Relaxed structures from a DFT study of gaseous Ta(SH)3; name: tris(sulfanyl)tantalum

They can include metastable forms and fragments. An ion may have rearranged or come apart. Learned potentials proposed many of the starting structures.

The neutral form of Ta(SH)3 (3 H, 3 S and 1 Ta atoms, singlet), relaxed in ωB97X-D3(BJ):
7
pbc="F F F"
Ta 0.092 0.013 0.091
S -1.327 1.782 0.399
H -0.255 1.786 1.305
S -0.222 -1.892 1.308
H -0.979 -1.865 0.119
S 1.922 0.271 -1.252
H 0.769 -0.094 -1.97

The cation of Ta(SH)3 (3 H, 3 S and 1 Ta atoms, charge +1, doublet), relaxed in ωB97X-D3(BJ):
7
pbc="F F F"
Ta 0.003 0 0.002
S -0.644 2.163 0.379
H -1.283 1.769 1.505
S -0.636 -1.655 1.448
H -0.025 -2.569 0.659
S 1.287 -0.508 -1.823
H 1.299 0.8 -2.169

The anion of Ta(SH)3 (3 H, 3 S and 1 Ta atoms, charge -1, doublet), relaxed in ωB97X-D3(BJ):
7
pbc="F F F"
Ta -0.129 -0.613 0.181
S -1.236 1.487 0.556
H -0.329 2.152 1.295
S 0.039 -1.963 1.899
H -1.52 -1.18 -0.795
S 1.879 -0.367 -1.138
H 1.296 0.484 -1.999
